Relaxed surfaces of CaNi7O12 (Im-3)

Miller indices refer to the conventional cell with roughly a = 7.2 Å. A slab's termination, or an adsorbate's site, needn't be the most stable one. Unless it was free, the lattice is the bulk crystal's, which may come from another functional.

A (110) slab (2 Ca, 14 Ni and 24 O atoms, net moment 12.7 μB), relaxed in r2SCAN with the first 16 atoms held:
40
Lattice="6.1619 0 0 -2.054 5.8095 0 0 0 24.4111" pbc="T T F"
Ni 1.027 1.452 10.925
Ni 4.108 1.452 10.925
O 1.506 3.292 10.879
Ni 0 4.357 10.925
Ni 3.081 4.357 10.925
O -1.506 5.422 10.971
O -0.548 1.945 11.87
O 2.091 5.678 11.87
O 2.017 1.294 12.541
O 3.56 3.477 12.541
O -0.037 4.383 12.769
Ca 0 0 13.441
Ni 3.081 0 13.441
Ni -1.027 2.905 13.441
Ni 2.054 2.905 13.441
O 4.145 1.426 14.112
O 1.631 0.551 7.543
O 4.132 4.088 7.543
O 4.047 1.496 7.747
Ca 2.172 2.821 8.406
Ni -1.937 5.726 8.38
Ni 3.085 0.06 8.47
Ni 5.08 2.881 8.47
O 0.098 4.288 9.032
O 0.107 1.605 9.224
O 2.631 5.174 9.224
O 2.599 0.96 10.04
O 4.069 3.04 10.04
O 0.554 2.351 14.302
O 2.076 4.503 14.302
O 1.984 0.139 15.024
O 4.638 3.893 15.024
Ni 1.051 1.509 15.938
Ni 0.066 4.31 15.901
Ni 3.035 4.316 15.938
O 5.692 0.332 16.043
Ni 4.199 1.388 15.987
O 2.695 2.452 16.222
O -0.054 2.706 16.743
O 1.539 4.958 16.743

A (110) slab with C added as an adsorbate (1 C, 2 Ca, 14 Ni and 24 O atoms, net moment 14.5 μB), relaxed in r2SCAN with the first 20 atoms held:
41
Lattice="6.1619 0 0 -2.054 5.8095 0 0 0 24.4111" pbc="T T F"
O 1.631 0.551 6.293
O 4.132 4.088 6.293
O 4.047 1.496 6.497
Ni -1.937 5.726 7.13
Ni 3.085 0.06 7.22
Ca 2.172 2.821 7.156
Ni 5.08 2.881 7.22
O 0.098 4.288 7.782
O 0.107 1.605 7.974
O 2.631 5.174 7.974
O 2.599 0.96 8.79
O 4.069 3.04 8.79
O 1.506 3.292 9.629
Ni 1.027 1.452 9.675
Ni 4.108 1.452 9.675
Ni 0 4.357 9.675
Ni 3.081 4.357 9.675
O -1.506 5.422 9.721
O -0.548 1.945 10.62
O 2.091 5.678 10.62
O 1.908 1.282 11.314
O 3.535 3.583 11.314
O -0.03 4.379 11.565
Ni 3.093 0.014 12.193
Ca 6.149 0.009 12.151
Ni 5.126 2.889 12.193
Ni 2.165 2.826 12.272
O 3.933 1.576 12.807
O 0.714 2.322 13.348
O 2.157 4.362 13.348
Ni 0.42 4.06 13.946
O 2.33 0.046 14.035
O 4.841 3.597 14.035
O 5.69 0.334 14.738
Ni 4.166 1.411 14.657
Ni 1.138 1.222 14.93
Ni 3.335 4.329 14.93
O 2.663 2.474 15.485
C 1.736 3.129 16.269
O 0.698 2.469 16.502
O 2.013 4.328 16.502

A (110) slab with CH3 added as an adsorbate (1 C, 2 Ca, 3 H, 14 Ni and 24 O atoms, net moment 13.5 μB), relaxed in r2SCAN with the first 20 atoms held:
44
Lattice="6.1619 0 0 -2.054 5.8095 0 0 0 24.4111" pbc="T T F"
O 1.631 0.551 6.293
O 4.132 4.088 6.293
O 4.047 1.496 6.497
Ni -1.937 5.726 7.13
Ni 3.085 0.06 7.22
Ca 2.172 2.821 7.156
Ni 5.08 2.881 7.22
O 0.098 4.288 7.782
O 0.107 1.605 7.974
O 2.631 5.174 7.974
O 2.599 0.96 8.79
O 4.069 3.04 8.79
O 1.506 3.292 9.629
Ni 1.027 1.452 9.675
Ni 4.108 1.452 9.675
Ni 0 4.357 9.675
Ni 3.081 4.357 9.675
O -1.506 5.422 9.721
O -0.548 1.945 10.62
O 2.091 5.678 10.62
O 2.159 1.359 11.235
O 3.536 3.62 11.38
O -0.045 4.406 11.515
Ca 0.007 0.036 12.142
Ni -1.027 2.939 12.187
Ni 2.014 2.927 12.161
Ni 3.085 0.04 12.251
O 4.24 1.448 12.914
O 0.548 2.205 12.952
O 1.846 4.416 13.234
O 4.681 4.068 13.675
O 2.185 0.259 13.988
Ni 1.045 1.539 14.69
Ni 0.048 4.34 14.655
Ni 3.099 4.34 14.716
Ni 4.294 1.524 14.768
O 5.702 0.33 14.863
O 2.763 2.532 15.02
O -0.237 2.698 15.412
O 1.528 4.798 15.779
C 1.548 4.343 17.122
H 1.641 3.258 17.181
H 0.626 4.649 17.623
H 2.395 4.813 17.631

A (110) slab with CH3 added as an adsorbate (1 C, 2 Ca, 3 H, 14 Ni and 24 O atoms, net moment 13.6 μB), relaxed in r2SCAN with the first 20 atoms held:
44
Lattice="6.1619 0 0 -2.054 5.8095 0 0 0 24.4111" pbc="T T F"
O -0.054 2.706 6.418
O 1.539 4.958 6.418
O 2.695 2.452 6.94
O 5.692 0.332 7.118
Ni 4.199 1.388 7.174
Ni 1.051 1.509 7.223
Ni 3.035 4.316 7.223
Ni 0.066 4.31 7.26
O 1.984 0.139 8.137
O 4.638 3.893 8.137
O 0.554 2.351 8.859
O 2.076 4.503 8.859
O 4.145 1.426 9.049
Ca 0 0 9.721
Ni 3.081 0 9.721
Ni -1.027 2.905 9.721
Ni 2.054 2.905 9.721
O -0.037 4.383 10.392
O 2.017 1.294 10.62
O 3.56 3.477 10.62
O -0.489 1.79 11.211
O 1.963 5.683 11.384
Ni 4.151 1.542 12.165
O 1.522 3.312 12.205
Ni 3.145 4.444 12.225
Ni 1.072 1.525 12.258
Ni 0.074 4.404 12.277
O -1.379 5.536 12.396
O 4.378 3.18 12.969
O 2.659 1.273 13.199
O 2.688 5.356 13.895
O 0.226 1.743 13.999
O 0.302 4.377 14.187
Ni 0.127 0.035 14.732
Ni 3.219 0.198 14.688
Ni -0.983 2.993 14.685
Ca 2.265 3.014 14.672
O 4.131 1.632 15.437
O 4.157 4.212 15.561
O 1.665 0.668 15.734
C 1.819 0.206 17.071
H -0.197 4.924 17.11
H 2.732 0.642 17.483
H 0.961 0.53 17.666

A (110) slab (2 Ca, 14 Ni and 24 O atoms, net moment 13.6 μB), relaxed in r2SCAN with the first 20 atoms held:
40
Lattice="6.1619 0 0 -2.054 5.8095 0 0 0 24.4111" pbc="T T F"
O 1.631 0.551 6.293
O 4.132 4.088 6.293
O 4.047 1.496 6.497
Ni -1.937 5.726 7.13
Ni 3.085 0.06 7.22
Ca 2.172 2.821 7.156
Ni 5.08 2.881 7.22
O 0.098 4.288 7.782
O 0.107 1.605 7.974
O 2.631 5.174 7.974
O 2.599 0.96 8.79
O 4.069 3.04 8.79
O 1.506 3.292 9.629
Ni 1.027 1.452 9.675
Ni 4.108 1.452 9.675
Ni 0 4.357 9.675
Ni 3.081 4.357 9.675
O -1.506 5.422 9.721
O -0.548 1.945 10.62
O 2.091 5.678 10.62
O 2.166 1.349 11.231
O 3.55 3.604 11.366
O -0.063 4.415 11.517
Ni 2.031 2.917 12.14
Ca 0 0.02 12.154
Ni 3.087 0.036 12.236
Ni -1.022 2.942 12.198
O 4.249 1.445 12.906
O 0.564 2.21 12.949
O 1.888 4.428 13.159
O 4.679 4.055 13.727
O 2.197 0.252 13.972
Ni 1.051 1.524 14.685
Ni 4.288 1.518 14.748
Ni 0.107 4.328 14.664
Ni 3.053 4.338 14.711
O 5.687 0.335 14.842
O 2.76 2.518 14.976
O -0.191 2.675 15.398
O 1.561 4.717 15.641

A (211) slab (4 Ca, 28 Ni and 48 O atoms, net moment 27.9 μB), relaxed in r2SCAN with the first 31 atoms held:
80
Lattice="6.1619 0 0 0 10.0624 0 0 0 26.8233" pbc="T T F"
O 3.56 7.592 11.374
O 5.614 5.931 11.558
O 0.548 3.461 11.946
O 6.125 0.899 12.281
Ni 2.054 2.516 12.439
Ni 5.135 2.516 12.439
Ni 2.054 7.547 12.439
Ni 5.135 7.547 12.439
O 2.091 9.391 12.413
O 2.017 5.702 12.465
O 4.145 4.132 12.597
O 3.56 1.571 12.932
O 4.656 9.163 13.32
O 0.548 7.501 13.504
O 4.145 6.602 13.76
Ni 0 0 13.891
Ni 3.081 0 13.891
Ca 0 5.031 13.891
Ni 3.081 5.031 13.891
O 2.017 3.461 14.023
O 5.614 2.561 14.279
O 1.506 0.899 14.463
O 2.602 8.492 14.851
O 2.017 5.931 15.186
Ni 1.027 2.516 15.344
Ni 4.108 2.516 15.344
O 4.145 4.36 15.317
Ni 1.027 7.547 15.344
Ni 4.108 7.547 15.344
O 4.071 0.671 15.37
O 0.037 9.163 15.502
O 0.43 0.024 7.21
O 0.06 6.381 7.912
Ni 5.084 0.015 8.139
O 3.987 3.632 8.147
Ca 2.019 4.95 8.261
Ni 5.112 5.039 8.338
Ni 1.719 0.529 8.383
O 1.536 2.435 8.401
O 3.525 0.904 8.604
O 4.644 8.391 8.796
O 0.18 4.298 9.439
O 3.922 5.965 9.358
Ni 0.034 7.519 9.41
O 1.869 9.018 9.38
Ni 3.138 2.558 9.489
Ni 3.099 7.615 9.509
O 6.155 0.693 9.577
Ni 0.068 2.506 9.553
O 1.537 6.61 9.954
O 2.609 4.098 10.437
O 4.693 2.531 10.55
O 2.154 1.556 10.832
Ni 1.032 5.036 11.001
Ni 4.068 5.055 11.02
O 6.048 8.482 11.044
Ni 1.027 10.02 10.988
Ca 4.133 0.027 11.083
O 5.554 6.651 16.021
O 0.476 4.095 16.266
O 2.62 2.493 16.358
O 6.123 1.554 16.697
Ni 5.098 0.008 16.843
Ca 1.993 0.042 16.86
Ni 1.954 4.974 16.896
Ni 5.101 5.007 16.912
O 3.945 8.619 16.85
O 1.63 7.657 17.244
O 3.48 5.698 17.585
Ni 0.465 2.754 17.993
O 4.857 3.494 18
Ni 3.262 7.42 18.049
O 3.982 0.826 18.075
Ni 3.229 2.506 18.141
O 0.185 5.699 18.117
Ni 6.147 7.509 18.072
O 0.036 9.327 18.078
O 1.946 3.899 18.41
O 1.695 1.62 18.607
O 4.672 7.442 19.02

A (301) slab (5 Ca, 35 Ni and 60 O atoms, net moment 32.5 μB), relaxed in r2SCAN with the first 40 atoms held:
100
Lattice="7.1152 0 0 3.5576 11.2501 0 0 0 26.2701" pbc="T T F"
O 3.558 10.909 11.007
O 2.286 4.357 11.165
O 4.83 4.357 11.165
O 5.779 9.402 11.506
O 8.452 9.402 11.506
Ni 1.779 0 11.587
Ni 5.336 0 11.587
Ni 3.558 5.625 11.587
Ni 7.115 5.625 11.587
O 1.336 1.848 11.669
O 5.779 1.848 11.669
O 2.286 6.893 12.01
O 4.83 6.893 12.01
O 3.558 0.341 12.167
O 7.115 3.996 12.453
Ni 1.779 3.375 12.712
Ni 5.336 3.375 12.712
Ca 3.558 9 12.712
Ni 7.115 9 12.712
O 3.558 2.754 12.972
O 7.115 6.409 13.257
O 4.83 11.107 13.415
O 9.401 11.107 13.415
Ni 3.558 1.125 13.837
Ni 7.115 1.125 13.837
O 2.221 4.902 13.756
O 4.894 4.902 13.756
Ni 5.336 6.75 13.837
Ni 8.894 6.75 13.837
O 5.779 8.598 13.919
O 8.452 8.598 13.919
O 1.272 2.393 14.26
O 5.843 2.393 14.26
O 3.558 7.091 14.418
O 7.115 10.746 14.703
Ni 3.558 4.5 14.962
Ca 7.115 4.5 14.962
Ni 5.336 10.125 14.962
Ni 8.894 10.125 14.962
O 3.558 9.504 15.222
O 8.465 4.794 7.622
O 3.599 1.06 7.749
O 4.701 9.078 7.972
O 7.135 0.456 8.301
Ni 1.833 1.117 8.258
Ni 5.337 1.058 8.337
Ca 7.29 6.742 8.378
Ni 3.603 7.407 8.534
O 5.944 8.75 8.657
O 3.594 4.014 8.789
O 8.486 8.832 8.888
O 5.103 6.343 9.078
O 5.793 2.688 9.181
O 1.427 2.662 9.267
Ni 1.857 4.495 9.309
Ni 5.26 4.49 9.336
O 2.258 6.376 9.342
Ni 7.141 10.092 9.263
Ni 3.837 10.168 9.337
O 5.689 11.15 9.686
O 4.718 0.148 9.844
O 7.124 4.812 9.888
O 3.662 8.483 10.175
Ni 7.127 2.31 10.44
Ca 3.572 2.29 10.491
Ni 5.422 7.835 10.453
Ni 8.907 7.904 10.483
O 7.157 7.239 10.696
O 3.563 1.901 15.5
O 6.01 6.49 15.578
O 8.559 6.818 15.755
O 5.823 0.405 16.044
Ni 7.106 7.878 16.035
O 1.411 0.329 16.106
Ni 1.738 2.181 16.057
Ni 5.351 2.242 16.124
Ni 3.568 7.827 16.054
O 2.235 4.112 16.175
O 4.825 4.091 16.372
O 5.666 8.912 16.39
O 8.133 9.3 16.559
O 7.099 2.494 16.799
O 3.612 6.17 16.802
Ca 3.561 0.126 17.274
Ni 1.831 5.788 17.26
Ni 5.417 5.751 17.273
Ni 3.587 11.132 17.273
O 7.206 5.028 17.44
Ni 3.468 3.399 17.71
O 4.668 2.087 17.814
O 3.54 8.371 17.811
O 2.091 2.212 18.033
Ni 7.971 3.533 18.054
Ni 8.994 8.891 18.123
Ni 5.241 8.831 18.196
O 8.435 7.235 18.276
O 5.782 7.18 18.361
O 4.947 10.543 18.405
O 9.342 10.591 18.404
O 2.261 4.606 18.622

A (301) slab (5 Ca, 35 Ni and 60 O atoms, net moment 32.7 μB), relaxed in r2SCAN with the first 38 atoms held:
100
Lattice="7.1152 0 0 3.5576 11.2501 0 0 0 26.5296" pbc="T T F"
Ni 1.779 2.25 11.145
Ni 5.336 2.25 11.145
Ni 3.558 7.875 11.145
Ni 7.115 7.875 11.145
O 2.221 4.098 11.226
O 4.894 4.098 11.226
O 5.843 9.143 11.567
O 8.387 9.143 11.567
O 7.115 2.591 11.725
O 3.558 6.246 12.01
Ni 0 0 12.27
Ca 3.558 0 12.27
Ni 1.779 5.625 12.27
Ni 5.336 5.625 12.27
O 7.115 5.004 12.529
O 3.558 8.659 12.815
O 2.286 2.107 12.972
O 4.83 2.107 12.972
O 5.779 7.152 13.313
O 8.452 7.152 13.313
Ni 3.558 3.375 13.395
Ni 7.115 3.375 13.395
Ni 5.336 9 13.395
Ni 8.894 9 13.395
O 4.894 10.848 13.476
O 9.336 10.848 13.476
O 2.286 4.643 13.817
O 4.83 4.643 13.817
O 7.115 9.341 13.975
O 7.115 1.746 14.26
Ni 1.779 1.125 14.52
Ni 5.336 1.125 14.52
Ca 3.558 6.75 14.52
Ni 7.115 6.75 14.52
O 3.558 0.504 14.779
O 7.115 4.159 15.065
O 4.83 8.857 15.222
O 9.401 8.857 15.222
O 7.115 3.601 7.382
O 3.558 2.556 7.84
Ni 1.772 3.376 7.879
Ni 5.343 3.376 7.879
O 7.115 6.368 8.433
O 4.954 11.228 8.582
O 9.276 11.228 8.582
O 2.21 5.007 8.737
O 4.905 5.007 8.737
Ni 3.558 1.029 8.91
O 5.767 8.608 8.926
O 8.464 8.608 8.926
Ni 7.115 1.041 9.035
Ni 5.403 6.852 8.961
Ni 8.827 6.852 8.961
O 1.238 2.386 9.394
O 5.878 2.386 9.394
O 3.558 7.015 9.514
O 7.115 10.731 9.857
Ca 7.115 4.529 10.001
Ni 3.558 4.608 9.977
Ni 5.32 10.078 9.975
Ni 8.91 10.078 9.975
O 3.558 9.551 10.39
O 3.558 1.924 10.528
O 5.845 6.611 10.787
O 8.385 6.611 10.787
O 1.348 0.389 11.078
O 5.767 0.389 11.078
O 2.227 2.622 15.634
O 4.888 2.622 15.634
Ni 3.558 10.125 15.596
Ni 7.115 10.159 15.626
Ni 1.786 4.494 15.658
Ni 5.329 4.494 15.658
O 5.76 6.344 15.707
O 8.47 6.344 15.707
O 1.276 0.106 16.008
O 5.839 0.106 16.008
O 3.558 4.928 16.256
O 7.115 8.486 16.476
Ni 5.391 7.898 16.772
Ni 8.839 7.898 16.772
Ni 3.558 2.156 16.899
Ca 7.115 2.372 16.934
O 7.115 11.168 17.21
O 3.558 7.687 17.31
O 5.831 4.351 17.401
O 8.4 4.351 17.401
Ni 7.115 5.588 17.713
Ni 1.841 0.058 17.844
Ni 5.274 0.058 17.844
Ni 3.558 5.89 17.871
O 2.132 1.782 18.059
O 4.983 1.782 18.059
Ni 3.558 9.413 18.089
O 5.327 9.434 18.094
O 8.903 9.434 18.094
O 5.747 6.763 18.262
O 8.484 6.763 18.262
O 3.558 11.186 18.529
Ca 7.115 8.403 18.977
